Relaxed surfaces of Ni9In7Ga2 (P6/mmm)

Miller indices refer to the conventional cell with roughly a = 8.8 Å, c = 4.4 Å. A slab's termination, or an adsorbate's site, needn't be the most stable one. Unless it was free, the lattice is the bulk crystal's, which may come from another functional.

A (0001) slab (6 Ga, 21 In and 27 Ni atoms), relaxed in r2SCAN with the first 18 atoms held:
54
Lattice="8.8291 0 0 -4.4145 7.6462 0 0 0 25.2671" pbc="T T F"
In 2.945 0 11.541
In 5.884 0 11.541
In -1.472 2.55 11.541
In 1.472 2.55 11.541
In -2.942 5.096 11.541
In 2.942 5.096 11.541
In 0 0 13.726
Ni 4.415 0 13.726
Ni 2.279 1.316 13.726
Ni 6.55 1.316 13.726
Ga 4.415 2.549 13.726
Ni 0 2.631 13.726
Ni -2.207 3.823 13.726
Ni 2.207 3.823 13.726
Ni 4.415 5.015 13.726
Ga 0 5.097 13.726
Ni -2.136 6.331 13.726
Ni 2.136 6.331 13.726
In 2.944 0 7.12
In 5.885 0 7.12
In -1.472 2.55 7.12
In 1.472 2.55 7.12
In -2.942 5.096 7.12
In 2.942 5.096 7.12
In 0 0 9.276
Ga 4.415 2.549 9.32
Ga 0 5.097 9.32
Ni 4.415 0 9.363
Ni 2.281 1.317 9.365
Ni 6.548 1.317 9.365
Ni 0 2.634 9.365
Ni -2.207 3.823 9.363
Ni 2.207 3.823 9.363
Ni 4.415 5.012 9.365
Ni -2.133 6.329 9.365
Ni 2.133 6.329 9.365
In 2.941 0 15.91
In 5.888 0 15.91
In -1.47 2.547 15.91
In 1.47 2.547 15.91
In -2.944 5.099 15.91
In 2.944 5.099 15.91
Ni 4.415 0 18.028
Ni 2.274 1.313 18.031
Ni 6.555 1.313 18.031
Ni 0 2.626 18.031
Ni -2.207 3.823 18.028
Ni 2.207 3.823 18.028
Ni 4.415 5.02 18.031
Ni -2.14 6.333 18.031
Ni 2.14 6.333 18.031
Ga 4.415 2.549 18.218
Ga 0 5.097 18.218
In 0 0 18.388

A (0001) slab (6 Ga, 21 In and 27 Ni atoms), relaxed in r2SCAN:
54
Lattice="8.8291 0 0 -4.4145 7.6462 0 0 0 27.4526" pbc="T T F"
In 5.813 0.131 7.236
In 2.888 5.003 7.182
In -2.793 5.1 7.236
In 0.011 0.019 9.168
Ga 4.403 2.53 9.242
Ga -0.011 5.078 9.242
Ni 4.411 4.996 9.346
Ni 2.121 6.318 9.346
Ni 4.374 0.02 9.381
Ni 2.266 1.311 9.441
Ni 6.573 1.356 9.385
Ni 0.002 2.618 9.441
Ni -2.17 3.798 9.381
Ni 2.187 3.787 9.376
Ni -2.112 6.371 9.385
In 2.944 5.099 11.526
In 5.882 5.102 11.515
In 1.477 7.645 11.515
In 2.941 0.005 11.56
In -1.466 2.549 11.56
In 1.475 2.554 11.567
In 0 0 13.726
Ni 4.415 0 13.726
Ni 2.285 1.314 13.743
Ni 6.546 1.318 13.726
Ni -0.005 2.636 13.743
Ga 4.412 2.55 13.726
Ni -2.207 3.823 13.726
Ni 2.207 3.823 13.726
Ni 4.419 5.01 13.709
Ga 0.003 5.096 13.726
Ni -2.131 6.328 13.726
Ni 2.13 6.332 13.709
In 2.937 0.001 15.937
In -1.467 2.544 15.937
In 1.47 2.547 15.927
In 2.94 5.092 15.886
In 5.881 5.097 15.892
In 1.474 7.642 15.892
Ni 4.412 5.028 18.012
Ni 2.149 6.335 18.012
Ni 2.293 1.328 18.106
Ni 6.527 1.275 18.068
Ni 0.004 2.65 18.106
Ni 6.584 3.848 18.072
Ni 2.228 3.859 18.077
Ni -2.159 6.29 18.068
Ni 0.041 7.626 18.072
Ga 4.425 2.568 18.211
Ga 0.011 5.116 18.211
In 4.404 7.628 18.284
In 7.207 2.546 20.217
In -1.398 7.515 20.217
In 1.526 2.644 20.271

A (11-20) slab (6 Ga, 21 In and 27 Ni atoms), relaxed in r2SCAN with the first 18 atoms held:
54
Lattice="4.3709 0 0 0 15.2924 0 0 0 26.114" pbc="T T F"
In 2.185 0 11.585
In 2.185 5.096 11.587
In 2.185 10.197 11.587
Ni 0 1.316 12.251
Ni 0 3.823 12.322
Ni 0 11.469 12.322
Ni 0 13.977 12.251
Ni 0 6.331 12.394
Ni 0 8.962 12.394
In 2.185 2.55 13.057
In 2.185 7.646 13.06
In 2.185 12.742 13.057
In 0 0 14.529
Ni 0 2.631 14.529
Ga 0 5.097 14.529
Ni 0 7.646 14.529
Ga 0 10.195 14.529
Ni 0 12.661 14.529
In 2.185 7.646 7.146
In 2.185 2.546 7.202
In 2.185 12.747 7.202
Ni 0 6.402 7.957
Ni 0 8.891 7.957
Ni 0 1.348 8.09
Ni 0 3.732 8.071
Ni 0 11.56 8.071
Ni 0 13.945 8.09
In 2.185 5.104 8.541
In 2.185 10.188 8.541
In 2.185 0 8.555
Ni 0 0 10.1
Ni 0 5.027 10.095
Ni 0 10.265 10.095
Ga 0 2.549 10.192
In 0 7.646 10.179
Ga 0 12.743 10.192
In 2.185 2.557 16.018
In 2.185 7.646 16.02
In 2.185 12.735 16.018
Ni 0 3.857 16.689
Ni 0 6.321 16.669
Ni 0 8.972 16.669
Ni 0 11.436 16.689
Ni 0 1.284 16.766
Ni 0 14.008 16.766
In 2.185 0 17.653
In 2.185 5.132 17.677
In 2.185 10.161 17.677
Ga 0 2.547 18.767
Ni 0 4.967 18.845
Ni 0 10.326 18.845
Ga 0 12.745 18.767
Ni 0 0 18.856
In 0 7.646 18.961

A (10-10) slab (8 Ga, 28 In and 36 Ni atoms), relaxed in r2SCAN with the first 28 atoms held:
72
Lattice="8.7417 0 0 0 8.8291 0 0 0 29.6324" pbc="T T F"
Ni 0 2.136 12.185
Ni 4.371 2.136 12.185
Ni 0 6.693 12.185
Ni 4.371 6.693 12.185
Ni 0 0 13.501
Ni 4.371 0 13.501
In 2.185 1.47 13.501
In 6.556 1.47 13.501
In 0 4.415 13.501
In 4.371 4.415 13.501
In 2.185 7.359 13.501
In 6.556 7.359 13.501
Ni 0 2.136 14.816
Ni 4.371 2.136 14.816
Ni 0 6.693 14.816
Ni 4.371 6.693 14.816
Ga 0 0 16.049
Ga 4.371 0 16.049
In 2.185 2.942 16.051
In 6.556 2.942 16.051
Ni 0 4.415 16.132
Ni 4.371 4.415 16.132
In 2.185 5.887 16.051
In 6.556 5.887 16.051
Ni 0 2.207 17.324
Ni 4.371 2.207 17.324
Ni 0 6.622 17.324
Ni 4.371 6.622 17.324
Ni 4.371 2.389 7.527
Ni 0 6.441 7.527
In 2.071 1.489 8.225
In 6.671 1.489 8.225
In 2.3 7.34 8.225
In 6.442 7.34 8.225
Ni 4.371 0.082 8.545
Ni 0 8.747 8.545
Ga 0 4.363 8.578
Ga 4.371 4.466 8.578
Ni 0 2.192 9.605
Ni 4.371 6.637 9.605
Ni 4.371 2.173 9.738
Ni 0 6.656 9.738
In 2.168 2.93 10.919
In 6.573 2.93 10.919
Ni 0 4.427 10.94
Ni 4.371 4.402 10.94
In 2.202 5.9 10.919
In 6.539 5.9 10.919
Ga 0 0.013 10.982
Ga 4.371 8.816 10.982
Ni 0 0.013 18.497
Ga 0 4.406 18.539
Ga 4.371 4.423 18.539
Ni 4.371 8.816 18.497
In 2.197 1.47 18.612
In 6.544 1.47 18.612
In 2.173 7.359 18.612
In 6.568 7.359 18.612
Ni 0 2.246 19.797
Ni 4.371 2.304 19.836
Ni 0 6.525 19.836
Ni 4.371 6.583 19.797
Ni 0 4.341 20.962
Ni 4.371 4.488 20.962
In 4.371 0.117 21.146
In 0 8.712 21.146
In 2.311 2.928 21.285
In 6.431 2.928 21.285
In 2.06 5.901 21.285
In 6.682 5.901 21.285
Ni 0 2.203 22.058
Ni 4.371 6.626 22.058

A (22-41) slab (12 Ga, 42 In and 54 Ni atoms), relaxed in r2SCAN:
108
Lattice="12.4246 0 0 3.0135 12.0536 0 0 0 24.8498" pbc="T T F"
In 0.525 0.41 7.051
In 9.865 4.335 7.055
In 6.598 8.519 7.055
In 6.272 4.897 7.447
In 5.696 1.21 7.548
In 2.556 5.233 7.548
Ga 9.344 0.818 7.631
Ni 7.886 2.781 7.595
Ni 4.61 6.976 7.595
Ga 3.06 8.866 7.631
In 11.829 9.236 7.561
Ni 13.976 10.912 7.577
Ni 10.779 6.814 7.665
Ni 9.225 8.804 7.665
Ni 3.09 0.7 7.758
Ni 1.428 2.828 7.758
Ni 12.399 4.7 7.752
Ni 7.567 10.889 7.752
In 3.622 2.828 9.078
In 12.898 6.827 9.109
In 9.751 10.857 9.109
Ni 7.703 1.194 9.437
Ni 6.177 3.149 9.438
Ni 4.553 5.229 9.438
Ni 3.027 7.183 9.437
Ni 13.889 9.217 9.369
Ni 12.31 11.239 9.369
Ni 1.505 1.175 9.471
Ni 10.84 5.134 9.48
Ni 7.61 9.272 9.48
Ga 12.317 3.14 9.589
In 9.14 7.136 9.57
Ga 6.033 11.188 9.589
In 8.758 3.611 9.849
In 5.628 7.621 9.849
In 14.907 11.639 9.834
In 9.772 1.159 11.112
In 6.638 5.183 11.118
In 3.494 9.199 11.112
Ga 6.142 1.572 11.357
Ni 12.357 1.6 11.427
Ni 4.597 3.589 11.367
Ga 3.015 5.577 11.357
Ni 13.924 7.528 11.406
In 12.274 9.584 11.382
Ni 4.549 11.6 11.427
Ni 10.68 11.683 11.406
Ni 10.779 3.574 11.494
Ni 6.082 9.591 11.494
Ni 9.214 5.51 11.584
Ni 7.58 7.602 11.584
In 2.529 1.975 11.743
In 11.799 5.988 11.772
In 8.671 9.994 11.772
In 12.865 3.568 13.078
In 9.71 7.581 13.107
In 6.581 11.615 13.078
Ni 4.659 1.954 13.265
Ni 3.025 4.046 13.265
Ni 10.74 2.028 13.444
Ni 13.884 5.982 13.356
Ni 12.306 7.956 13.423
Ni 4.573 9.927 13.444
Ni 10.703 10.009 13.423
Ni 9.171 12.019 13.356
Ga 9.224 3.979 13.493
Ni 7.643 5.967 13.483
Ga 6.098 7.984 13.493
In 15.403 12.026 13.468
In 8.745 0.357 13.738
In 5.601 4.373 13.732
In 2.467 8.397 13.738
In 6.611 1.935 15.001
In 3.481 5.945 15.001
In 12.77 9.97 15.015
In 3.099 2.42 15.28
Ga 12.347 6.416 15.261
Ga 9.219 10.422 15.261
Ni 4.629 0.284 15.37
Ni 9.213 2.373 15.413
Ni 7.686 4.327 15.412
Ni 1.399 4.422 15.37
Ni 6.062 6.407 15.412
Ni 4.536 8.362 15.413
Ni 10.734 8.381 15.379
Ni 10.775 0.34 15.481
Ni 2.943 10.371 15.481
In 11.766 2.729 15.741
In 5.502 10.753 15.741
In 8.617 6.728 15.772
Ni 12.265 4.856 17.098
Ni 10.811 6.728 17.091
Ni 9.149 8.856 17.091
Ni 7.686 10.721 17.098
Ga 9.179 0.69 17.219
Ni 3.014 0.752 17.185
Ni 1.46 2.742 17.185
Ga 2.895 8.738 17.219
In 0.41 0.32 17.288
Ni 7.629 2.58 17.255
In 9.684 4.323 17.302
Ni 4.354 6.775 17.255
In 6.543 8.346 17.302
Ni 13.701 10.697 17.273
In 5.967 4.659 17.403
In 5.641 1.037 17.794
In 2.375 5.221 17.794
In 11.715 9.146 17.799
